Relaxed crystal structures

Bi3GaO6 (Cmc21), relaxed in r2SCAN+rVV10:
{"group": "Cmc2_1", "cell": {"a": 9.395, "b": 11.646, "c": 5.476}, "sites": [["Bi", "4a", 0, 0.1016, 0], ["Bi", "8b", 0.1925, 0.3861, -0.0002], ["Ga", "4a", 0, 0.3074, 0.5476], ["O", "4a", 0, 0.2782, 0.2217], ["O", "4a", 0, 0.4461, 0.7131], ["O", "8b", 0.1513, 0.0278, 0.2588], ["O", "8b", 0.1632, 0.2478, 0.7009]]}

BiAs3O6 (Pnma), relaxed in r2SCAN+rVV10:
{"group": "Pnma", "cell": {"a": 7.793, "b": 7.735, "c": 10.799}, "sites": [["Bi", "4c", 0.246, 0.25, 0.0077], ["As", "4c", 0.7964, 0.25, 0.0058], ["As", "8d", -0.0067, 0.4635, 0.2287], ["O", "4c", -0.0136, 0.25, 0.301], ["O", "4c", 0.9965, 0.25, 0.9313], ["O", "8d", 0.1781, 0.4408, 0.1371], ["O", "8d", 0.8268, 0.4294, 0.1131]]}

BiAs3O6 (P4332), relaxed in r2SCAN+rVV10:
{"group": "P4_332", "cell": {"a": 10.895}, "sites": [["Bi", "8c", 0.8765, 0.8765, 0.8765], ["As", "24e", 0.1035, 0.1076, 0.8928], ["O", "24e", 1.0004, 0.0128, 0.8077], ["O", "24e", -0.0016, 0.995, 0.1732]]}

BiSb3O6 (P4332), relaxed in r2SCAN+rVV10:
{"group": "P4_332", "cell": {"a": 11.092}, "sites": [["Bi", "8c", 0.877, 0.877, 0.877], ["Sb", "24e", 0.1152, 0.1153, 0.8824], ["O", "24e", 0.9998, 0.005, 0.8031], ["O", "24e", 0.9981, 0.998, 0.1843]]}

BiAs3O6 (P21212), relaxed in r2SCAN+rVV10:
{"group": "P2_12_12", "cell": {"a": 4.73, "b": 12.671, "c": 10.515}, "sites": [["Bi", "4c", 0.757, 0.8748, 0.9556], ["As", "4c", 0.1856, 0.8842, 0.2121], ["As", "4c", 0.8306, 0.882, 0.4574], ["As", "4c", 0.1795, 0.8836, 0.7025], ["O", "2a", 0, 0, 0.8856], ["O", "2a", 0, 0, 0.1441], ["O", "2a", 0, 0, 0.3949], ["O", "2a", 0, 0, 0.6412], ["O", "4c", 0.9068, 0.8129, 0.7809], ["O", "4c", 0.1056, 0.8137, 0.0665], ["O", "4c", 0.9108, 0.8232, 0.304], ["O", "4c", 0.1234, 0.8264, 0.545]]}

BiAs3O6 (P212121), relaxed in r2SCAN+rVV10:
{"group": "P2_12_12_1", "cell": {"a": 4.709, "b": 12.473, "c": 10.589}, "sites": [["Bi", "4a", 0.0539, 0.8872, 0.9566], ["As", "4a", 0.4305, 0.8712, 0.2168], ["As", "4a", 0.077, 0.8671, 0.4691], ["As", "4a", 0.4918, 0.8997, 0.7032], ["O", "4a", 0.4096, 0.9971, 0.922], ["O", "4a", 0.1767, 0.9704, 0.1647], ["O", "4a", 0.2122, 0.8314, 0.7776], ["O", "4a", 0.3529, 0.7961, 0.0764], ["O", "4a", 0.1966, 0.8047, 0.3231], ["O", "4a", 0.4274, 0.8604, 0.5413]]}

SbAs3O6 (P212121), relaxed in r2SCAN+rVV10:
{"group": "P2_12_12_1", "cell": {"a": 4.737, "b": 12.511, "c": 10.463}, "sites": [["Sb", "4a", 0.0492, 0.8841, 0.9621], ["As", "4a", 0.4322, 0.8712, 0.2144], ["As", "4a", 0.0522, 0.8769, 0.4574], ["As", "4a", 0.4383, 0.8909, 0.7036], ["O", "4a", 0.3222, 0.9968, 0.9027], ["O", "4a", 0.2421, 0.9862, 0.1518], ["O", "4a", 0.1666, 0.8247, 0.7915], ["O", "4a", 0.3421, 0.8036, 0.0672], ["O", "4a", 0.1576, 0.8123, 0.31], ["O", "4a", 0.3557, 0.8341, 0.5487]]}

SbAs3O6 (P212121), relaxed in PBEsol:
{"group": "P2_12_12_1", "cell": {"a": 4.881, "b": 12.42, "c": 10.463}, "sites": [["Sb", "4a", 0.038, 0.8825, 0.9627], ["As", "4a", 0.4203, 0.8704, 0.2129], ["As", "4a", 0.058, 0.8797, 0.4545], ["As", "4a", 0.4164, 0.8867, 0.7036], ["O", "4a", 0.2855, 0.9995, 0.891], ["O", "4a", 0.2481, 0.9883, 0.1414], ["O", "4a", 0.1387, 0.8226, 0.7884], ["O", "4a", 0.336, 0.8024, 0.0627], ["O", "4a", 0.1392, 0.8122, 0.3042], ["O", "4a", 0.3449, 0.8271, 0.5467]]}

SbAs3O6 (P21), relaxed in r2SCAN+rVV10:
{"group": "P2_1", "cell": {"a": 5.349, "b": 12.961, "c": 4.544, "beta": 94.78}, "sites": [["Sb", "2a", 0.0806, 0.358, 0.7564], ["As", "2a", -0.0037, 0.0964, 0.7943], ["As", "2a", 0.5178, 0.4024, 0.2811], ["As", "2a", 0.5958, 0.1511, 0.254], ["O", "2a", 0.1699, 0.2112, 0.8166], ["O", "2a", 0.4315, 0.4003, 0.8959], ["O", "2a", 0.6923, 0.1407, 0.8867], ["O", "2a", 0.6929, 0.2833, 0.3217], ["O", "2a", 0.8905, 0.0957, 0.4073], ["O", "2a", 0.2103, 0.3612, 0.3543]]}

SbAs3O6 (P4332), relaxed in r2SCAN+rVV10:
{"group": "P4_332", "cell": {"a": 10.928}, "sites": [["Sb", "8c", 0.8837, 0.8837, 0.8837], ["As", "24e", 0.1045, 0.1063, 0.8943], ["O", "24e", 0.9996, 0.0077, 0.8154], ["O", "24e", 0.9991, 0.9975, 0.1748]]}
